Relaxed structures: Pm-3m VIr3(111) on C2/c Nb2O5(100)

2 cells of VIr3(111) on 2 of Nb2O5(100), with [10-1] along [001]; the film is strained by +4.6% and +3.2% in the plane and −1.4% along its normal. The learned potential PET-MAD placed the film on the substrate, for up to three pairs of terminations. DFT then relaxed up to 6 Å on each side of the interface, with the rest of the substrate held and the rest of the film rigid, and the same atoms of each slab alone.

The interface (36 Ir, 24 Nb, 60 O and 12 V atoms), relaxed in r2SCAN+rVV10:
132
Lattice="0 5.5447 0 -9.7361 0 0 0 0 43.2" pbc="T T F"
O -5.008 2.349 6.566
O -0.14 2.349 6.566
O -9.595 5.122 6.57
O -4.726 5.122 6.57
O -7.199 4.896 7.349
O -2.331 4.896 7.349
Nb -5.954 0.767 7.368
Nb -1.086 0.767 7.368
O -7.405 2.125 7.352
O -2.537 2.125 7.352
Nb -8.659 3.539 7.367
Nb -3.791 3.539 7.367
O -5.383 0.87 9.159
O -0.515 0.87 9.159
O -9.223 3.641 9.159
O -4.355 3.641 9.159
O -7.583 0.005 10.495
O -2.716 0.005 10.495
O -7.022 2.777 10.495
O -2.154 2.777 10.495
Nb -6.051 1.32 10.896
Nb -1.183 1.32 10.896
Nb -8.552 4.093 10.896
Nb -3.684 4.093 10.896
O -9.384 2.2 11.702
O -4.516 2.2 11.702
O -5.22 4.972 11.702
O -0.352 4.972 11.702
O -6.95 1.142 12.794
O -2.082 1.142 12.794
O -7.654 3.915 12.794
O -2.786 3.915 12.794
Nb -8.477 2.033 13.609
Nb -3.609 2.033 13.609
Nb -6.127 4.805 13.609
Nb -1.259 4.805 13.609
O -9.46 0.571 13.991
O -4.592 0.571 13.991
O -5.144 3.344 13.991
O -0.276 3.344 13.991
O -7.788 2.5 15.331
O -2.92 2.5 15.331
O -6.816 5.272 15.331
O -1.948 5.272 15.331
O -5.144 1.657 16.67
O -0.276 1.657 16.67
O -9.46 4.429 16.67
O -4.592 4.429 16.67
Nb -6.127 0.195 17.052
Nb -1.259 0.195 17.052
Nb -8.477 2.967 17.052
Nb -3.609 2.967 17.052
O -7.654 1.086 17.868
O -2.786 1.086 17.868
O -6.95 3.858 17.868
O -2.082 3.858 17.868
O -5.223 0.013 18.972
O -0.356 0.034 18.954
O -9.397 2.796 18.962
O -4.504 2.809 18.967
Nb -8.521 0.921 19.737
Nb -3.693 0.929 19.717
Nb -1.178 3.697 19.756
Nb -6.007 3.712 19.912
O -7.04 2.22 20.197
O -2.155 2.244 20.192
O -7.581 4.997 20.159
O -2.706 5.034 20.188
O -4.468 1.447 21.411
O -9.249 1.31 21.491
O -0.48 4.146 21.491
O -5.475 4.161 21.606
O -7.632 3.438 22.824
O -2.767 3.446 22.947
O -2.149 0.702 22.995
Nb -3.702 1.827 23.067
Nb -8.578 1.898 23.134
Nb -1.237 4.611 23.167
Nb -6.169 4.545 23.623
O -7.105 0.785 23.697
O -4.592 0.103 23.816
O -0.291 2.842 23.898
O -5.072 2.811 24.049
O -9.563 0.04 24.058
Ir -7.219 1.245 25.887
Ir -9.704 2.731 25.919
V -4.826 2.74 25.931
Ir -2.337 4.043 25.929
V -9.667 5.464 25.922
Ir -4.736 5.487 25.883
Ir -2.384 1.374 25.961
Ir -7.215 4.07 25.96
V -1.47 2.696 27.931
V -6.364 5.477 27.924
Ir -8.896 1.283 27.975
Ir -4.051 1.311 28.007
Ir -6.417 2.629 28.003
Ir -8.934 4.076 28.039
Ir -4.068 4.08 28.006
Ir -1.559 5.426 28.026
Ir -5.614 1.306 30.186
Ir -0.756 1.3 30.177
Ir -3.204 2.685 30.184
Ir -5.628 4.065 30.182
Ir -0.756 4.083 30.202
Ir -8.053 5.472 30.175
V -8.061 2.697 30.256
V -3.188 5.48 30.251
Ir -7.245 1.312 32.332
Ir -2.373 1.298 32.332
Ir -9.662 2.691 32.335
V -4.794 2.69 32.272
Ir -7.24 4.071 32.332
Ir -2.377 4.084 32.332
V -9.662 5.462 32.272
Ir -4.794 5.463 32.335
Ir -8.855 1.294 34.507
Ir -3.988 1.309 34.508
Ir -6.415 2.689 34.505
Ir -8.856 4.081 34.508
Ir -3.987 4.066 34.507
Ir -1.547 5.462 34.505
V -1.57 2.688 34.584
V -6.438 5.46 34.584
V -8.032 2.681 36.513
V -3.164 5.454 36.513
Ir -5.631 1.253 36.59
Ir -0.765 1.353 36.589
Ir -3.095 2.688 36.596
Ir -0.763 4.025 36.59
Ir -5.633 4.125 36.589
Ir -7.963 5.461 36.596

The strained slab of Pm-3m VIr3(111) alone (36 Ir and 12 V atoms), relaxed in r2SCAN+rVV10:
48
Lattice="0 5.5447 0 -9.7361 0 0 0 0 24" pbc="T T F"
Ir -7.273 1.046 6.69
Ir -2.403 1.148 6.693
V -4.868 2.484 6.742
Ir -0.071 2.481 6.675
Ir -2.405 3.818 6.69
Ir -7.271 3.921 6.693
Ir -4.94 5.254 6.675
V 0.001 5.257 6.742
V -1.582 2.49 8.665
V -6.45 5.263 8.665
Ir -8.948 1.089 8.754
Ir -4.084 1.102 8.754
Ir -6.467 2.479 8.758
Ir -8.952 3.874 8.754
Ir -4.08 3.861 8.754
Ir -1.599 5.251 8.758
Ir -5.675 1.103 10.935
Ir -0.807 1.088 10.933
Ir -3.251 2.481 10.927
Ir -5.675 3.86 10.933
Ir -0.807 3.875 10.935
Ir -8.119 5.253 10.927
V -8.095 2.485 10.992
V -3.227 5.257 10.992
V -4.845 2.482 13.019
V -9.713 5.254 13.019
Ir -7.296 1.104 13.079
Ir -2.424 1.09 13.079
Ir -9.714 2.482 13.083
Ir -7.292 3.862 13.079
Ir -2.428 3.876 13.079
Ir -4.846 5.255 13.083
Ir -8.906 1.086 15.254
Ir -4.039 1.101 15.256
Ir -6.466 2.481 15.252
V -1.621 2.48 15.331
Ir -8.907 3.873 15.256
Ir -4.038 3.858 15.254
V -6.489 5.252 15.331
Ir -1.598 5.254 15.252
Ir -5.682 1.045 17.338
Ir -0.816 1.145 17.336
V -8.083 2.473 17.26
Ir -3.146 2.48 17.343
Ir -0.814 3.817 17.338
Ir -5.684 3.917 17.336
V -3.215 5.245 17.26
Ir -8.014 5.253 17.343
